Relaxed structures from a DFT study of atomic F adsorbed on θ-TaN(0001), with a full layer of NH in the places of the next N

They can include metastable forms and reference structures, such as a clean host or a free molecule. Learned potentials proposed many of the starting structures, and made any amorphous part.

A slab (FH12N48Ta48), relaxed in RPBE with the first 36 atoms held:
109
Lattice="10.2676 0 0 -5.1338 8.892 0 0 0 28.3248" pbc="T T F"
Ta 0 0 5.058
Ta 5.134 0 5.058
Ta 2.566 1.482 5.058
Ta 7.7 1.482 5.058
Ta 0 2.964 5.058
Ta 5.134 2.964 5.058
Ta -2.566 4.446 5.058
Ta 2.566 4.446 5.058
Ta 0 5.928 5.058
Ta 5.134 5.928 5.058
Ta -2.566 7.41 5.058
Ta 2.566 7.41 5.058
N 3.422 0 6.515
N 8.556 0 6.515
N 0.856 1.482 6.515
N 5.99 1.482 6.515
N -1.712 2.964 6.515
N 3.422 2.964 6.515
N 0.856 4.446 6.515
N 5.99 4.446 6.515
N -1.712 5.928 6.515
N 3.422 5.928 6.515
N -4.278 7.41 6.515
N 0.856 7.41 6.515
Ta 0 0 7.971
Ta 5.134 0 7.971
Ta 2.566 1.482 7.971
Ta 7.7 1.482 7.971
Ta 0 2.964 7.971
Ta 5.134 2.964 7.971
Ta -2.566 4.446 7.971
Ta 2.566 4.446 7.971
Ta 0 5.928 7.971
Ta 5.134 5.928 7.971
Ta -2.566 7.41 7.971
Ta 2.566 7.41 7.971
N 8.558 0.001 9.413
N 0.853 1.481 9.413
N 5.991 1.485 9.41
N 3.422 2.966 9.413
N 8.548 2.976 9.435
N 0.85 4.445 9.411
N 6.005 4.445 9.435
N -1.719 5.915 9.435
N 3.423 5.925 9.413
N -4.276 7.405 9.411
N 0.853 7.41 9.414
N -1.71 8.889 9.413
Ta 5.138 0.008 10.883
Ta 2.566 1.482 10.881
Ta 7.708 1.482 10.89
Ta -0.005 2.958 10.89
Ta 5.13 2.97 10.889
Ta 2.557 4.445 10.882
Ta -0.005 5.931 10.891
Ta 5.131 5.921 10.89
Ta -2.561 7.407 10.891
Ta 2.567 7.409 10.881
Ta -5.13 8.883 10.882
Ta -2.567 4.445 11.01
N 3.427 0 12.302
N 0.856 1.48 12.303
N 5.998 1.496 12.309
N 8.611 2.867 12.267
N 3.419 2.965 12.303
N 0.841 4.446 12.31
N 5.879 4.445 12.266
N 3.42 5.927 12.303
N -1.656 6.023 12.272
N -4.271 7.398 12.31
N 0.854 7.413 12.302
N 3.425 8.889 12.303
Ta 5.144 0.018 13.766
Ta 2.566 1.48 13.756
Ta 7.724 1.495 13.783
Ta -0.025 2.95 13.784
Ta 5.133 2.991 13.783
Ta 2.546 4.447 13.766
Ta -0.022 5.943 13.783
Ta 5.134 5.899 13.783
Ta -2.542 7.399 13.783
Ta 2.566 7.409 13.755
Ta -5.123 8.874 13.766
N 3.423 0.021 14.997
N 0.873 1.474 14.995
N 5.994 1.489 15.02
N 3.405 2.954 14.995
N 0.848 4.445 15.019
N 3.407 5.939 14.996
N -4.275 7.403 15.019
N 0.873 7.421 14.996
N 3.423 8.872 14.995
Ta -2.567 4.446 15.092
N -1.567 2.714 15.216
N 5.7 4.446 15.216
N -1.567 6.178 15.213
H 3.4 0.024 16.015
H 0.889 1.502 16.013
H 5.992 1.488 16.038
H 3.42 2.932 16.013
H 0.852 4.447 16.038
H 3.423 5.968 16.014
H -4.275 7.408 16.038
H 0.888 7.402 16.013
H 3.397 8.874 16.013
H -1.362 6.534 16.147
H -1.362 2.359 16.151
H 5.292 4.446 16.15
F -2.566 4.446 17.043

A slab (FH12N48Ta48), relaxed in rev-vdW-DF2 with the first 36 atoms held:
109
Lattice="10.1844 0 0 -5.0922 8.8199 0 0 0 28.0952" pbc="T T F"
Ta 0 0 5.017
Ta 5.092 0 5.017
Ta 2.546 1.47 5.017
Ta 7.638 1.47 5.017
Ta 0 2.94 5.017
Ta 5.092 2.94 5.017
Ta -2.546 4.41 5.017
Ta 2.546 4.41 5.017
Ta 0 5.88 5.017
Ta 5.092 5.88 5.017
Ta -2.546 7.35 5.017
Ta 2.546 7.35 5.017
N 3.394 0 6.462
N 8.487 0 6.462
N 0.849 1.47 6.462
N 5.941 1.47 6.462
N -1.698 2.94 6.462
N 3.395 2.94 6.462
N 0.849 4.41 6.462
N 5.941 4.41 6.462
N -1.698 5.88 6.462
N 3.394 5.88 6.462
N -4.243 7.35 6.462
N 0.849 7.35 6.462
Ta 0 0 7.907
Ta 5.092 0 7.907
Ta 2.546 1.47 7.907
Ta 7.638 1.47 7.907
Ta 0 2.94 7.907
Ta 5.092 2.94 7.907
Ta -2.546 4.41 7.907
Ta 2.546 4.41 7.907
Ta 0 5.88 7.907
Ta 5.092 5.88 7.907
Ta -2.546 7.35 7.907
Ta 2.546 7.35 7.907
N 3.394 -0.001 9.345
N 8.487 0.002 9.345
N 0.849 1.47 9.345
N 5.941 1.47 9.345
N -1.698 2.939 9.345
N 3.395 2.938 9.345
N 0.847 4.41 9.345
N 5.942 4.408 9.345
N -1.698 5.879 9.345
N 3.395 5.88 9.342
N -4.242 7.351 9.345
N 0.846 7.35 9.345
Ta 5.092 0 10.807
Ta 2.546 1.47 10.807
Ta 7.637 1.469 10.807
Ta -0.001 2.94 10.807
Ta 5.091 2.94 10.808
Ta -2.546 4.409 10.807
Ta 2.545 4.409 10.802
Ta 0.001 5.879 10.808
Ta 5.093 5.878 10.8
Ta -2.546 7.349 10.807
Ta 2.544 7.35 10.8
Ta 5.092 8.819 10.806
N 3.393 0 12.216
N 0.847 1.467 12.218
N 5.939 1.473 12.219
N -1.697 2.938 12.216
N 3.394 2.946 12.216
N 0.854 4.412 12.216
N 5.938 4.412 12.213
N -1.694 5.88 12.22
N 3.394 5.878 12.183
N 0.852 7.348 12.213
N 5.936 7.347 12.214
N 3.395 8.815 12.214
Ta 5.085 0.006 13.684
Ta 2.544 1.465 13.684
Ta 7.636 1.472 13.686
Ta -0.004 2.936 13.684
Ta 5.088 2.945 13.684
Ta -2.538 4.406 13.684
Ta 2.558 4.431 13.7
Ta 0.006 5.879 13.684
Ta 5.078 5.875 13.695
Ta -2.544 7.349 13.686
Ta 2.549 7.335 13.695
Ta 5.09 8.815 13.68
N 3.401 5.891 14.844
N 3.393 0 14.921
N 8.492 0.017 14.915
N 0.848 1.47 14.921
N 5.941 1.47 14.925
N -1.696 2.939 14.921
N 3.397 2.922 14.919
N 0.832 4.403 14.919
N 5.961 4.398 14.916
N -1.697 5.88 14.925
N -4.231 7.363 14.915
N 0.828 7.362 14.916
H 3.389 0.001 15.943
H 0.84 1.454 15.943
H 5.945 1.477 15.946
H -1.694 2.935 15.943
H 3.382 2.956 15.94
H 0.869 4.407 15.94
H 5.935 4.454 15.937
H -1.694 5.887 15.946
H 5.881 7.329 15.936
H 0.889 7.367 15.937
H 3.406 8.759 15.936
H 3.649 6.313 16.295
F 3.841 6.64 17.227

A slab (FH12N48Ta48), relaxed in vdW-DF2 with the first 36 atoms held:
109
Lattice="10.427 0 0 -5.2135 9.03 0 0 0 28.7644" pbc="T T F"
Ta 0 0 5.137
Ta 5.214 0 5.137
Ta 2.606 1.505 5.137
Ta 7.82 1.505 5.137
Ta 0 3.01 5.137
Ta 5.214 3.01 5.137
Ta -2.606 4.515 5.137
Ta 2.606 4.515 5.137
Ta 0 6.02 5.137
Ta 5.213 6.02 5.137
Ta -2.606 7.525 5.137
Ta 2.606 7.525 5.137
N 3.475 0 6.616
N 8.689 0 6.616
N 0.869 1.505 6.616
N 6.083 1.505 6.616
N -1.738 3.01 6.616
N 3.475 3.01 6.616
N 0.869 4.515 6.616
N 6.083 4.515 6.616
N -1.738 6.02 6.616
N 3.475 6.02 6.616
N -4.345 7.525 6.616
N 0.869 7.525 6.616
Ta 0 0 8.095
Ta 5.214 0 8.095
Ta 2.606 1.505 8.095
Ta 7.82 1.505 8.095
Ta 0 3.01 8.095
Ta 5.214 3.01 8.095
Ta -2.606 4.515 8.095
Ta 2.606 4.515 8.095
Ta 0 6.02 8.095
Ta 5.213 6.02 8.095
Ta -2.606 7.525 8.095
Ta 2.606 7.525 8.095
N 3.475 -0.001 9.566
N 8.689 0.001 9.566
N 0.869 1.505 9.566
N 6.082 1.504 9.566
N 3.476 3.008 9.566
N 8.689 3.009 9.566
N 0.867 4.514 9.566
N 6.083 4.513 9.566
N -1.738 6.019 9.566
N 3.475 6.02 9.563
N -4.344 7.526 9.566
N 0.867 7.525 9.566
Ta 5.213 0 11.066
Ta 2.607 1.505 11.066
Ta 7.819 1.504 11.066
Ta 0 3.01 11.066
Ta 5.212 3.01 11.066
Ta -2.607 4.515 11.066
Ta 2.606 4.514 11.06
Ta 0.001 6.019 11.066
Ta 5.214 6.019 11.059
Ta -2.607 7.524 11.066
Ta 2.605 7.525 11.059
Ta 5.212 9.028 11.065
N 3.474 -0.001 12.507
N 0.867 1.502 12.511
N 6.08 1.508 12.511
N 3.474 3.015 12.508
N 8.689 3.008 12.507
N 0.873 4.516 12.508
N 6.079 4.517 12.505
N -1.735 6.02 12.511
N 3.474 6.018 12.462
N 0.872 7.523 12.505
N 6.078 7.521 12.506
N 3.475 9.024 12.506
Ta 5.203 0.007 14.012
Ta 2.605 1.496 14.011
Ta 7.817 1.509 14.013
Ta -0.007 3.005 14.011
Ta 5.207 3.017 14.012
Ta -2.596 4.51 14.012
Ta 2.622 4.541 14.033
Ta 0.008 6.019 14.012
Ta 5.193 6.014 14.03
Ta -2.602 7.525 14.014
Ta 2.611 7.505 14.029
Ta 5.209 9.024 14.009
N 3.482 6.032 15.175
N 3.473 0 15.26
N 8.691 0.019 15.253
N 0.869 1.505 15.259
N 6.082 1.504 15.262
N -1.737 3.008 15.26
N 3.473 2.99 15.256
N 0.853 4.503 15.256
N 6.105 4.505 15.254
N -1.738 6.019 15.262
N -4.33 7.536 15.254
N 0.848 7.54 15.254
H 3.47 0 16.277
H 0.863 1.496 16.276
H 6.086 1.508 16.279
H -1.735 3.004 16.276
H 3.456 3.012 16.273
H 0.88 4.499 16.273
H 6.092 4.547 16.271
H -1.736 6.025 16.279
H 0.894 7.55 16.271
H 6.054 7.511 16.271
H 3.476 8.996 16.27
H 3.689 6.443 16.745
F 3.845 6.753 17.668

A slab (FH12N48Ta48), relaxed in RPBE with the first 36 atoms held:
109
Lattice="10.2676 0 0 -5.1338 8.892 0 0 0 28.3248" pbc="T T F"
Ta 0 0 5.058
Ta 5.134 0 5.058
Ta 2.566 1.482 5.058
Ta 7.7 1.482 5.058
Ta 0 2.964 5.058
Ta 5.134 2.964 5.058
Ta -2.566 4.446 5.058
Ta 2.566 4.446 5.058
Ta 0 5.928 5.058
Ta 5.134 5.928 5.058
Ta -2.566 7.41 5.058
Ta 2.566 7.41 5.058
N 3.422 0 6.515
N 8.556 0 6.515
N 0.856 1.482 6.515
N 5.99 1.482 6.515
N -1.712 2.964 6.515
N 3.422 2.964 6.515
N 0.856 4.446 6.515
N 5.99 4.446 6.515
N -1.712 5.928 6.515
N 3.422 5.928 6.515
N -4.278 7.41 6.515
N 0.856 7.41 6.515
Ta 0 0 7.971
Ta 5.134 0 7.971
Ta 2.566 1.482 7.971
Ta 7.7 1.482 7.971
Ta 0 2.964 7.971
Ta 5.134 2.964 7.971
Ta -2.566 4.446 7.971
Ta 2.566 4.446 7.971
Ta 0 5.928 7.971
Ta 5.134 5.928 7.971
Ta -2.566 7.41 7.971
Ta 2.566 7.41 7.971
N 3.422 -0.001 9.421
N 8.557 0.001 9.421
N 0.855 1.482 9.421
N 5.989 1.481 9.421
N -1.712 2.963 9.421
N 3.423 2.962 9.421
N 0.854 4.446 9.421
N 5.99 4.444 9.421
N -1.711 5.927 9.421
N 3.422 5.928 9.418
N -4.277 7.411 9.421
N 0.854 7.41 9.421
Ta 5.134 0 10.896
Ta 2.567 1.481 10.896
Ta 7.7 1.481 10.896
Ta -0.001 2.964 10.896
Ta 5.133 2.964 10.896
Ta -2.567 4.446 10.896
Ta 2.566 4.445 10.889
Ta 0.001 5.927 10.896
Ta 5.134 5.927 10.89
Ta -2.567 7.409 10.896
Ta 2.566 7.41 10.89
Ta 5.133 8.891 10.896
N 3.422 -0.001 12.316
N 0.854 1.479 12.319
N 5.987 1.485 12.319
N -1.712 2.963 12.316
N 3.421 2.968 12.314
N 0.86 4.447 12.314
N 5.985 4.448 12.314
N -1.708 5.928 12.319
N 3.422 5.926 12.279
N 0.86 7.407 12.314
N 5.985 7.407 12.314
N 3.422 8.886 12.314
Ta 5.128 0.004 13.795
Ta 2.566 1.473 13.795
Ta 7.698 1.486 13.796
Ta -0.007 2.958 13.795
Ta 5.128 2.969 13.795
Ta -2.56 4.443 13.795
Ta 2.577 4.464 13.812
Ta 0.007 5.926 13.795
Ta 5.114 5.926 13.812
Ta -2.562 7.409 13.796
Ta 2.576 7.392 13.812
Ta 5.131 8.887 13.794
N 3.422 -0.001 15.037
N 8.559 0.021 15.033
N 0.856 1.483 15.038
N 5.989 1.482 15.039
N 3.422 2.943 15.033
N -1.712 2.963 15.037
N 0.838 4.436 15.033
N 6.008 4.433 15.033
N -1.711 5.928 15.039
N 3.424 5.931 14.959
N -4.262 7.423 15.033
N 0.835 7.419 15.032
H 3.422 0.002 16.055
H 0.856 1.482 16.056
H 5.988 1.492 16.057
H -1.708 2.964 16.055
H 3.403 2.985 16.051
H 0.884 4.441 16.051
H 5.983 4.471 16.05
H -1.701 5.932 16.057
H 0.881 7.416 16.05
H 5.978 7.391 16.051
H 3.412 8.872 16.051
H 3.393 5.907 16.541
F 3.371 5.889 17.532
